Relaxed structures: Pmc21 AlGaN2(110) [wurtzite (10-10)] on P42/mnm MnF2(100)

1 cell of AlGaN2(110) on 2 of MnF2(100), with [001] along [010]; the film is strained by +4.8% and −5.0% in the plane and −0.1% along its normal. The learned potential PET-MAD placed the film on the substrate, for up to three pairs of terminations. DFT then relaxed up to 6 Å on each side of the interface, with the rest of the substrate held and the rest of the film rigid, and the same atoms of each slab alone.

The interface (14 Al, 32 F, 14 Ga, 16 Mn and 28 N atoms), relaxed in r2SCAN+rVV10:
104
Lattice="0 4.8354 0 -6.5793 0 0 0 0 51.2" pbc="T T F"
F -3.29 1.47 6.856
F 0 1.47 6.856
Mn -4.934 2.418 7.804
Mn -1.645 2.418 7.804
F -3.29 3.366 8.752
F 0 3.366 8.752
F -4.934 0.948 9.273
F -1.645 0.948 9.273
Mn -3.29 0 10.221
Mn 0 0 10.221
F -4.934 3.887 11.169
F -1.645 3.887 11.169
F -3.29 1.47 11.691
F 0 1.47 11.691
Mn -4.934 2.418 12.639
Mn -1.645 2.418 12.639
F -3.29 3.366 13.587
F 0 3.366 13.587
F -4.934 0.948 14.109
F -1.645 0.948 14.109
Mn -3.29 0 15.057
Mn 0 0 15.057
F -4.934 3.887 16.005
F -1.645 3.887 16.005
F -3.29 1.47 16.526
F 0 1.47 16.526
Mn -4.934 2.418 17.474
Mn -1.645 2.418 17.474
F -3.29 3.366 18.422
F 0 3.366 18.422
F -4.934 0.948 18.944
F -1.645 0.948 18.944
Mn -3.29 0 19.892
Mn 0 0 19.892
F -4.934 3.83 20.751
F -1.645 3.836 20.768
F -3.296 1.442 21.403
F -0.028 1.439 21.404
Mn -4.934 2.421 22.267
Mn -1.641 2.455 22.31
F -3.29 3.548 23.033
F -6.529 3.555 23.023
F -1.883 0.863 23.721
F -5.181 0.891 23.761
Mn -3.545 0.012 24.659
Mn -0.27 4.834 24.663
F -1.109 2.95 25.108
F -4.316 2.927 25.201
N -0.724 0.438 26.686
N -3.938 0.497 26.679
Al -4.051 2.327 26.801
Ga -0.769 2.322 26.84
N -5.662 2.857 27.628
N -2.441 2.918 27.588
Ga -5.617 4.791 27.552
Al -2.359 4.785 27.558
N -2.405 0.434 29.408
N -5.624 0.495 29.441
Al -5.676 2.362 29.445
Ga -2.397 2.365 29.443
N -4.066 2.915 30.275
N -0.712 2.854 30.312
Al -4.024 4.783 30.296
Ga -0.723 4.79 30.296
N -4.061 0.43 32.124
Ga -4.032 2.367 32.125
Al -0.737 2.367 32.133
N -0.7 0.497 32.167
N -5.699 2.905 32.978
N -2.356 2.858 33.024
Al -5.674 4.776 33.016
Ga -2.38 4.793 33.02
N -5.709 0.43 34.84
Ga -5.679 2.367 34.841
Al -2.384 2.367 34.849
N -2.348 0.497 34.883
N -4.003 2.858 35.74
N -0.767 2.905 35.694
Ga -4.028 4.793 35.735
Al -0.743 4.776 35.731
N -0.777 0.43 37.556
N -3.996 0.497 37.599
Al -4.032 2.367 37.565
Ga -0.748 2.367 37.557
N -2.415 2.905 38.409
Al -2.39 4.776 38.447
N -5.651 2.858 38.456
Ga -5.675 4.793 38.451
N -2.42 0.44 40.275
N -5.648 0.5 40.312
Al -5.674 2.375 40.284
Ga -2.397 2.383 40.287
N -4.069 2.909 41.125
Al -4.038 4.772 41.119
Ga -0.739 4.773 41.113
N -0.712 2.847 41.162
N -4.068 0.46 42.975
N -0.713 0.508 43.026
Ga -4.053 2.391 43.067
Al -0.731 2.376 43.05
Al -5.684 4.662 43.615
Ga -2.386 4.659 43.609
N -5.719 2.906 43.829
N -2.359 2.853 43.809

The strained slab of Pmc21 AlGaN2(110) [wurtzite (10-10)] alone (14 Al, 14 Ga and 28 N atoms), relaxed in r2SCAN+rVV10:
56
Lattice="0 4.8354 0 -6.5793 0 0 0 0 30.24" pbc="T T F"
N -4.589 1.327 6.584
N -1.368 1.268 6.608
Al -4.625 3.082 6.792
Ga -1.344 3.075 6.783
Ga -6.253 0.803 7.339
Al -2.997 0.791 7.356
N -6.244 3.707 7.437
N -3.014 3.761 7.386
N -6.237 1.321 9.286
N -3.018 1.256 9.252
Al -6.273 3.181 9.288
Ga -2.987 3.179 9.291
Al -4.635 0.78 10.123
Ga -1.33 0.79 10.12
N -4.661 3.744 10.095
N -1.31 3.685 10.137
N -4.663 1.256 11.955
N -1.303 1.324 11.998
Ga -4.634 3.193 11.956
Al -1.339 3.194 11.964
Al -6.276 0.768 12.847
N -6.301 3.732 12.809
Ga -2.982 0.784 12.851
N -2.958 3.685 12.855
N -6.311 1.256 14.671
N -2.95 1.324 14.714
Ga -6.282 3.193 14.672
Al -2.986 3.194 14.68
N -1.37 3.732 15.525
Ga -4.63 0.784 15.566
Al -1.345 0.768 15.562
N -4.605 3.685 15.571
N -4.598 1.324 17.43
N -1.379 1.256 17.387
Al -4.634 3.194 17.396
Ga -1.35 3.193 17.388
N -3.017 3.732 18.24
Ga -6.277 0.784 18.282
Al -2.992 0.768 18.278
N -6.253 3.685 18.287
N -6.25 1.327 20.143
N -3.022 1.267 20.106
Al -6.276 3.201 20.115
Ga -2.999 3.21 20.118
Al -4.641 0.763 20.95
Ga -1.341 0.764 20.944
N -4.671 3.736 20.956
N -1.314 3.674 20.993
N -4.67 1.286 22.806
N -1.315 1.335 22.857
Ga -4.656 3.218 22.898
Al -1.333 3.203 22.881
Al -6.286 0.654 23.446
Ga -2.989 0.65 23.44
N -2.961 3.679 23.64
N -6.321 3.733 23.66
